Relaxed crystal structures

La4Bi2S9 (Pnma), relaxed in r2SCAN+rVV10:
{"group": "Pnma", "cell": {"a": 28.467, "b": 4.025, "c": 12.906}, "sites": [["La", "4c", 0.0509, 0.25, 0.2444], ["La", "4c", 0.1866, 0.25, 0.1122], ["La", "4c", 0.3075, 0.25, 0.9319], ["La", "4c", 0.3206, 0.25, 0.2673], ["Bi", "4c", 0.0606, 0.25, 0.5742], ["Bi", "4c", 0.4345, 0.25, 0.4446], ["S", "4c", 0.1341, 0.25, 0.9012], ["S", "4c", 0.1453, 0.25, 0.3219], ["S", "4c", 0.1574, 0.25, 0.5979], ["S", "4c", 0.2558, 0.25, 0.7357], ["S", "4c", 0.2687, 0.25, 0.4689], ["S", "4c", 0.3881, 0.25, 0.6285], ["S", "4c", 0.4396, 0.25, 0.2114], ["S", "4c", 0.4602, 0.25, 0.9048], ["S", "4c", 0.4987, 0.25, 0.6119]]}

Bi2S3 (Pnma), relaxed in r2SCAN+rVV10:
{"group": "Pnma", "cell": {"a": 11.361, "b": 3.987, "c": 11.076}, "sites": [["Bi", "4c", 0.5132, 0.25, 0.1742], ["Bi", "4c", 0.6607, 0.75, 0.4672], ["S", "4c", 0.6216, 0.75, 0.0573], ["S", "4c", 0.7141, 0.25, 0.3067], ["S", "4c", 0.4509, 0.75, 0.3714]]}

LaBi3S6 (P21/m), relaxed in r2SCAN+rVV10:
{"group": "P2_1/m", "cell": {"a": 11.175, "b": 4.049, "c": 11.105, "beta": 88.84}, "sites": [["La", "2e", 0.4864, 0.25, 0.174], ["Bi", "2e", 0.0104, 0.25, 0.3272], ["Bi", "2e", 0.6666, 0.75, 0.4525], ["Bi", "2e", 0.1643, 0.75, 0.02], ["S", "2e", 0.6183, 0.75, 0.0595], ["S", "2e", 0.12, 0.75, 0.4387], ["S", "2e", 0.7198, 0.25, 0.301], ["S", "2e", 0.2142, 0.25, 0.1854], ["S", "2e", 0.449, 0.75, 0.3709], ["S", "2e", 0.951, 0.75, 0.128]]}

LaBi3S6 (P21/m), relaxed in r2SCAN+rVV10:
{"group": "P2_1/m", "cell": {"a": 11.667, "b": 4.03, "c": 11.524, "beta": 106.65}, "sites": [["La", "2e", 0.8098, 0.25, 0.9582], ["Bi", "2e", 0.4068, 0.25, 0.8454], ["Bi", "2e", 0.6654, 0.25, 0.5635], ["Bi", "2e", 0.9818, 0.75, 0.6888], ["S", "2e", 0.0372, 0.25, 0.8869], ["S", "2e", 0.4177, 0.25, 0.5937], ["S", "2e", 0.8832, 0.25, 0.5279], ["S", "2e", 0.7804, 0.75, 0.7535], ["S", "2e", 0.2521, 0.75, 0.8032], ["S", "2e", 0.6097, 0.75, 0.9276]]}

LaBi3S6 (Pmc21), relaxed in r2SCAN+rVV10:
{"group": "Pmc2_1", "cell": {"a": 4.062, "b": 11.093, "c": 11.15}, "sites": [["La", "2a", 0, 0.9241, 0.488], ["Bi", "2b", 0.5, 0.5807, 0.4977], ["Bi", "2b", 0.5, 0.2194, 0.6584], ["Bi", "2a", 0, 0.2887, 0.3281], ["S", "2b", 0.5, 0.8052, 0.6154], ["S", "2a", 0, 0.6829, 0.3782], ["S", "2a", 0, 0.0599, 0.7184], ["S", "2b", 0.5, 0.4449, 0.2843], ["S", "2b", 0.5, 0.1178, 0.447], ["S", "2a", 0, 0.3754, 0.5481]]}

LaBi3S6 (Pmn21), relaxed in r2SCAN+rVV10:
{"group": "Pmn2_1", "cell": {"a": 3.997, "b": 11.469, "c": 10.921}, "sites": [["La", "2a", 0, 0.0587, 0.497], ["Bi", "2a", 0, 0.2657, 0.164], ["Bi", "2a", 0, 0.7673, 0.293], ["Bi", "2a", 0, 0.5878, 0.9625], ["S", "2a", 0, 0.1258, 0.9405], ["S", "2a", 0, 0.6293, 0.5464], ["S", "2a", 0, 0.463, 0.3028], ["S", "2a", 0, 0.974, 0.1922], ["S", "2a", 0, 0.2896, 0.6236], ["S", "2a", 0, 0.7974, 0.8661]]}

Bi2S3 (Pnma), relaxed in r2SCAN+rVV10:
{"group": "Pnma", "cell": {"a": 22.762, "b": 4.008, "c": 11.146}, "sites": [["Bi", "4c", 0.3813, 0.25, 0.1091], ["Bi", "4c", 0.3698, 0.75, 0.7757], ["Bi", "4c", 0.4478, 0.75, 0.4068], ["Bi", "4c", 0.2932, 0.25, 0.4866], ["S", "4c", 0.437, 0.75, 0.0073], ["S", "4c", 0.3142, 0.25, 0.8932], ["S", "4c", 0.481, 0.25, 0.2617], ["S", "4c", 0.2683, 0.75, 0.6475], ["S", "4c", 0.3444, 0.75, 0.3228], ["S", "4c", 0.3983, 0.25, 0.5839]]}

LaBi3S6 (P21/c), relaxed in r2SCAN+rVV10:
{"group": "P2_1/c", "cell": {"a": 8.016, "b": 10.905, "c": 11.419, "beta": 89.21}, "sites": [["La", "4e", 0.3747, 0.5044, 0.6854], ["Bi", "4e", 0.8688, 0.4625, 0.6677], ["Bi", "4e", 0.1313, 0.1899, 0.5189], ["Bi", "4e", 0.6252, 0.1791, 0.5132], ["S", "4e", 0.3803, 0.0542, 0.6245], ["S", "4e", 0.866, 0.0525, 0.6186], ["S", "4e", 0.1206, 0.3094, 0.7195], ["S", "4e", 0.6212, 0.3027, 0.7185], ["S", "4e", 0.3724, 0.3723, 0.4583], ["S", "4e", 0.8799, 0.3679, 0.4554]]}

LaBi3S6 (Pmn21), relaxed in r2SCAN+rVV10:
{"group": "Pmn2_1", "cell": {"a": 12.023, "b": 11.419, "c": 10.924}, "sites": [["La", "4b", 0.3336, 0.0618, 0.496], ["La", "2a", 0, 0.5644, 0.0131], ["Bi", "2a", 0, 0.0812, 0.5514], ["Bi", "4b", 0.332, 0.5864, 0.965], ["Bi", "2a", 0, 0.251, 0.1784], ["Bi", "4b", 0.3388, 0.2736, 0.1827], ["Bi", "2a", 0, 0.7833, 0.3101], ["Bi", "4b", 0.3265, 0.7567, 0.3143], ["S", "2a", 0, 0.1284, 0.9445], ["S", "4b", 0.3291, 0.1285, 0.9496], ["S", "2a", 0, 0.6262, 0.5541], ["S", "4b", 0.3383, 0.6299, 0.5569], ["S", "2a", 0, 0.4619, 0.3029], ["S", "4b", 0.3334, 0.4694, 0.3134], ["S", "2a", 0, 0.9755, 0.186], ["S", "4b", 0.3307, 0.9679, 0.2027], ["S", "2a", 0, 0.2957, 0.6343], ["S", "4b", 0.3329, 0.2903, 0.6319], ["S", "2a", 0, 0.7911, 0.8722], ["S", "4b", 0.3348, 0.7972, 0.8717]]}
